Relaxed structures from a DFT study of the Σ73 (1 1 12)[1-10] symmetric tilt grain boundary in bcc Mo

They can include metastable forms and reference structures, such as a clean host or a free molecule. Learned potentials proposed many of the starting structures, and made any amorphous part.

The cleaved cell (Mo192), relaxed in r2SCAN:
192
Lattice="8.9117 0 0 -2.2279 13.4601 0 0 0 38.3289" pbc="T T F"
Mo -1.102 12.63 6.822
Mo 1.126 10.435 7.069
Mo 5.593 10.433 7.068
Mo -1.112 8.289 7.306
Mo 3.359 8.344 7.295
Mo 1.136 5.808 7.478
Mo 5.581 5.798 7.489
Mo 7.864 4.124 7.649
Mo 3.295 4.104 7.657
Mo 1.13 1.479 7.919
Mo 5.582 1.505 8.011
Mo 1.085 12.755 8.152
Mo 5.627 12.756 8.155
Mo -1.102 10.602 8.412
Mo 3.353 10.606 8.397
Mo 1.123 8.423 8.657
Mo 5.584 8.419 8.659
Mo 3.363 6.236 8.901
Mo 7.803 6.246 8.904
Mo 5.584 3.94 9.102
Mo 1.123 3.963 9.124
Mo 3.366 1.746 9.332
Mo 7.8 1.745 9.328
Mo -1.101 13.024 9.719
Mo 3.355 13.036 9.658
Mo 1.132 10.821 10.038
Mo 5.578 10.82 10.038
Mo -1.101 8.609 10.331
Mo 3.354 8.621 10.307
Mo 1.131 6.378 10.489
Mo 5.579 6.394 10.494
Mo 3.36 4.154 10.684
Mo 7.807 4.153 10.687
Mo 1.128 1.937 10.954
Mo 5.583 1.934 10.983
Mo 1.142 13.188 11.265
Mo 5.569 13.189 11.265
Mo -1.101 10.975 11.576
Mo 3.357 10.986 11.569
Mo 1.133 8.781 11.833
Mo 5.578 8.778 11.838
Mo 3.358 6.576 12.042
Mo 7.811 6.581 12.038
Mo 5.586 4.347 12.228
Mo 1.127 4.355 12.235
Mo 3.357 2.122 12.471
Mo 7.81 2.123 12.47
Mo -1.099 13.365 12.811
Mo 3.356 13.366 12.834
Mo 1.129 11.155 13.186
Mo 5.584 11.158 13.186
Mo -1.1 8.971 13.456
Mo 3.356 8.979 13.455
Mo 1.129 6.767 13.622
Mo 5.582 6.772 13.63
Mo 3.359 4.535 13.791
Mo 7.81 4.532 13.794
Mo 1.129 2.294 14.015
Mo 5.583 2.291 14.045
Mo 3.362 0.072 14.376
Mo 7.805 0.07 14.375
Mo -1.1 11.329 14.735
Mo 3.357 11.33 14.768
Mo 1.133 9.159 15.016
Mo 5.581 9.156 15.018
Mo -1.104 6.953 15.181
Mo 3.359 6.962 15.187
Mo 1.13 4.732 15.322
Mo 5.582 4.713 15.335
Mo 3.358 2.479 15.517
Mo 7.808 2.481 15.518
Mo 1.127 0.241 15.868
Mo 5.584 0.233 15.968
Mo 1.134 11.49 16.383
Mo 5.578 11.488 16.383
Mo -1.099 9.324 16.648
Mo 3.356 9.382 16.693
Mo 1.136 7.151 16.775
Mo 5.577 7.151 16.784
Mo 3.359 4.919 16.868
Mo 7.81 4.918 16.868
Mo 1.128 2.676 17.004
Mo 5.584 2.607 17.079
Mo 3.38 0.388 17.44
Mo 7.789 0.383 17.44
Mo -1.099 11.618 17.91
Mo 1.141 9.503 18.284
Mo 5.571 9.502 18.281
Mo 3.358 11.839 18.259
Mo 1.131 5.084 18.397
Mo 5.582 5.073 18.4
Mo -1.1 7.282 18.351
Mo 3.356 7.292 18.355
Mo 3.339 2.848 18.487
Mo 7.829 2.849 18.488
Mo 1.13 0.596 18.756
Mo 4.281 0.574 19.949
Mo 6.892 0.574 19.942
Mo 5.582 2.939 19.957
Mo 1.127 2.976 19.957
Mo 3.351 5.137 19.955
Mo 7.815 5.135 19.953
Mo 5.577 7.35 19.955
Mo 1.133 7.358 19.952
Mo -1.102 9.581 19.959
Mo 3.356 9.643 19.958
Mo 0.962 11.804 19.952
Mo 5.752 11.806 19.966
Mo 1.125 0.594 21.148
Mo 3.339 2.848 21.404
Mo 7.825 2.852 21.405
Mo 1.129 5.085 21.505
Mo 5.581 5.074 21.495
Mo -1.101 7.286 21.538
Mo 3.353 7.292 21.534
Mo 1.145 9.505 21.599
Mo 5.563 9.503 21.59
Mo 3.354 11.847 21.621
Mo -1.101 11.609 21.973
Mo 3.376 0.395 22.46
Mo 7.782 0.398 22.46
Mo 5.581 2.629 22.851
Mo 1.124 2.677 22.915
Mo 3.35 4.918 23.047
Mo 7.811 4.922 23.042
Mo 5.573 7.144 23.131
Mo 1.132 7.152 23.133
Mo 3.353 9.38 23.217
Mo -1.103 9.325 23.272
Mo 1.129 11.496 23.524
Mo 5.575 11.498 23.516
Mo 5.581 0.242 23.935
Mo 1.123 0.245 24.028
Mo 3.356 2.477 24.363
Mo 7.802 2.48 24.367
Mo 1.125 4.73 24.584
Mo 5.58 4.71 24.558
Mo -1.11 6.956 24.7
Mo 3.356 6.966 24.694
Mo 5.574 9.164 24.833
Mo 1.126 9.165 24.856
Mo -1.106 11.335 25.142
Mo 3.349 11.34 25.098
Mo 3.356 0.084 25.525
Mo 7.799 0.084 25.522
Mo 1.124 2.299 25.918
Mo 5.579 2.304 25.901
Mo 3.355 4.532 26.137
Mo 7.805 4.54 26.122
Mo 1.126 6.766 26.289
Mo 5.576 6.769 26.287
Mo -1.1 8.964 26.468
Mo 3.345 8.967 26.452
Mo 1.125 11.162 26.725
Mo 5.575 11.157 26.711
Mo -1.092 13.355 27.083
Mo 3.337 13.36 27.06
Mo 3.353 2.113 27.388
Mo 7.804 2.114 27.407
Mo 1.123 4.34 27.675
Mo 5.575 4.337 27.666
Mo 3.345 6.577 27.833
Mo 7.808 6.563 27.836
Mo 1.12 8.809 28.026
Mo 5.576 8.792 27.986
Mo -1.105 10.999 28.295
Mo 3.345 11.002 28.281
Mo 5.573 13.206 28.608
Mo 1.123 13.22 28.684
Mo 1.13 1.925 29.042
Mo 5.569 1.926 29.033
Mo 7.803 4.143 29.235
Mo 3.35 4.126 29.259
Mo 1.129 6.417 29.437
Mo 5.568 6.418 29.427
Mo -1.11 8.59 29.632
Mo 3.347 8.59 29.629
Mo 1.118 10.811 29.885
Mo 5.574 10.791 29.878
Mo -1.177 12.945 30.165
Mo 3.417 12.949 30.154
Mo 3.348 1.69 30.351
Mo 7.801 1.662 30.448
Mo 1.066 4.301 30.695
Mo 5.629 4.317 30.702
Mo 3.347 6.013 30.846
Mo 7.812 6.021 30.853
Mo 5.563 8.585 31.041
Mo 1.121 8.668 31.073
Mo -1.138 10.441 31.272
Mo 3.381 10.442 31.267
Mo 5.571 12.789 31.507

The cleaved cell (Mo192), relaxed in r2SCAN:
192
Lattice="8.9117 0 0 -2.2279 13.4601 0 0 0 38.3289" pbc="T T F"
Mo 7.794 1.721 6.775
Mo -1.141 12.749 7.035
Mo 3.374 12.761 7.044
Mo 1.125 11.046 7.282
Mo 5.551 10.974 7.313
Mo -1.12 8.469 7.567
Mo 3.357 8.465 7.583
Mo 1.062 6.733 7.715
Mo 5.632 6.75 7.705
Mo 7.794 4.115 7.878
Mo 3.365 4.205 7.972
Mo 1.032 1.901 8.091
Mo 5.652 1.9 8.115
Mo 1.116 13.204 8.419
Mo 5.571 13.193 8.42
Mo -1.115 10.981 8.746
Mo 3.346 10.986 8.759
Mo 1.126 8.832 8.995
Mo 5.563 8.831 9.014
Mo 3.346 6.573 9.159
Mo 7.801 6.585 9.174
Mo 1.122 4.372 9.274
Mo 5.569 4.369 9.291
Mo 3.347 2.195 9.542
Mo 7.801 2.175 9.644
Mo -1.106 13.404 9.97
Mo 3.342 13.404 10
Mo 1.116 11.199 10.356
Mo 5.572 11.183 10.398
Mo -1.106 8.978 10.612
Mo 3.339 9.001 10.629
Mo 1.121 6.786 10.758
Mo 5.569 6.784 10.763
Mo 3.348 4.569 10.948
Mo 7.801 4.562 10.933
Mo 1.14 2.332 11.136
Mo 5.557 2.332 11.162
Mo 3.354 0.111 11.522
Mo 7.796 0.107 11.536
Mo -1.108 11.355 11.901
Mo 3.341 11.354 11.942
Mo 1.12 9.182 12.184
Mo 5.569 9.188 12.187
Mo -1.115 6.979 12.325
Mo 3.351 6.98 12.318
Mo 1.118 4.752 12.427
Mo 5.572 4.74 12.452
Mo 3.351 2.516 12.648
Mo 7.795 2.518 12.664
Mo 1.12 0.271 13.025
Mo 5.574 0.264 13.126
Mo 1.124 11.518 13.55
Mo 5.565 11.519 13.57
Mo -1.111 9.348 13.804
Mo 1.124 7.172 13.919
Mo 5.569 7.166 13.927
Mo 3.344 9.401 13.857
Mo 3.347 4.941 14.013
Mo 7.8 4.939 14.007
Mo 1.12 2.707 14.132
Mo 5.575 2.648 14.203
Mo 3.376 0.424 14.577
Mo 7.784 0.425 14.59
Mo -1.11 11.647 15.065
Mo 1.131 9.529 15.437
Mo 5.558 9.527 15.436
Mo 3.345 11.868 15.401
Mo 1.116 5.106 15.521
Mo 5.575 5.097 15.53
Mo -1.11 7.307 15.5
Mo 3.345 7.31 15.497
Mo 3.332 2.881 15.621
Mo 7.82 2.877 15.63
Mo 1.133 0.628 15.901
Mo 4.253 0.6 17.1
Mo 6.871 0.6 17.093
Mo 1.122 2.996 17.091
Mo 5.571 2.956 17.089
Mo 3.342 5.153 17.096
Mo 7.802 5.152 17.094
Mo 1.124 7.378 17.098
Mo 5.564 7.37 17.101
Mo -1.115 9.601 17.112
Mo 3.343 9.668 17.108
Mo 0.943 11.823 17.108
Mo 5.735 11.832 17.118
Mo 1.11 0.602 18.288
Mo 3.327 2.865 18.549
Mo 7.817 2.865 18.55
Mo 1.118 5.109 18.635
Mo 5.568 5.097 18.628
Mo -1.114 7.306 18.682
Mo 3.343 7.315 18.681
Mo 5.553 9.523 18.748
Mo 1.129 9.522 18.751
Mo 3.34 11.856 18.771
Mo -1.114 11.627 19.135
Mo 3.361 0.402 19.611
Mo 7.776 0.402 19.606
Mo 5.567 2.63 19.972
Mo 1.114 2.69 20.041
Mo 3.341 4.937 20.177
Mo 7.797 4.936 20.178
Mo 1.12 7.167 20.279
Mo 5.561 7.162 20.271
Mo -1.116 9.337 20.422
Mo 3.339 9.396 20.367
Mo 1.114 11.508 20.681
Mo 5.561 11.508 20.675
Mo 5.568 0.247 21.073
Mo 1.109 0.252 21.173
Mo 3.345 2.49 21.514
Mo 7.788 2.491 21.512
Mo 1.112 4.745 21.707
Mo 5.567 4.73 21.687
Mo -1.12 6.976 21.845
Mo 3.343 6.98 21.848
Mo 1.116 9.177 22.015
Mo 5.562 9.176 22.011
Mo -1.118 11.347 22.314
Mo 3.337 11.352 22.274
Mo 3.343 0.091 22.681
Mo 7.79 0.087 22.677
Mo 1.11 2.31 23.034
Mo 5.568 2.313 23.017
Mo 3.34 4.549 23.256
Mo 7.793 4.551 23.254
Mo 1.111 6.782 23.44
Mo 5.564 6.782 23.432
Mo -1.116 8.982 23.63
Mo 3.337 8.989 23.612
Mo 1.113 11.169 23.897
Mo 5.564 11.169 23.887
Mo -1.119 13.366 24.229
Mo 3.342 13.37 24.204
Mo 3.339 2.123 24.556
Mo 7.794 2.126 24.551
Mo 1.111 4.372 24.783
Mo 5.566 4.368 24.776
Mo 3.341 6.597 24.982
Mo 7.792 6.6 24.971
Mo 1.113 8.802 25.195
Mo 5.566 8.805 25.19
Mo -1.115 11.003 25.469
Mo 3.339 11.005 25.459
Mo 1.114 13.204 25.806
Mo 5.563 13.207 25.796
Mo 1.126 1.956 26.106
Mo 5.551 1.955 26.096
Mo 3.339 4.178 26.363
Mo 7.793 4.177 26.358
Mo 1.113 6.391 26.57
Mo 5.564 6.395 26.568
Mo -1.112 8.608 26.779
Mo 3.333 8.613 26.774
Mo 5.568 10.823 27.04
Mo 1.109 10.84 27.057
Mo -1.117 13.035 27.343
Mo 3.336 13.036 27.335
Mo 7.793 1.763 27.642
Mo 3.338 1.769 27.692
Mo 1.112 3.978 27.871
Mo 5.56 3.979 27.869
Mo 3.337 6.191 28.081
Mo 7.794 6.203 28.057
Mo 1.117 8.439 28.326
Mo 5.562 8.434 28.318
Mo -1.12 10.669 28.615
Mo 3.343 10.673 28.609
Mo 5.566 12.852 28.945
Mo 1.109 12.851 28.961
Mo 5.584 1.609 29.25
Mo 1.092 1.606 29.257
Mo 3.337 3.834 29.501
Mo 7.794 3.808 29.509
Mo 1.104 6.011 29.732
Mo 5.569 6.014 29.73
Mo -1.115 8.203 29.918
Mo 3.339 8.207 29.922
Mo 1.111 10.437 30.177
Mo 5.568 10.43 30.159
Mo -1.153 12.569 30.347
Mo 3.38 12.559 30.346
Mo 7.782 1.454 30.593
Mo 1.11 3.675 30.832
Mo 5.571 3.673 30.83
Mo 3.322 5.847 31.078
Mo 7.773 5.878 31.068
Mo 1.117 8.302 31.369
Mo 5.583 8.307 31.368
Mo 3.341 10.049 31.545
Mo -1.105 10.033 31.554
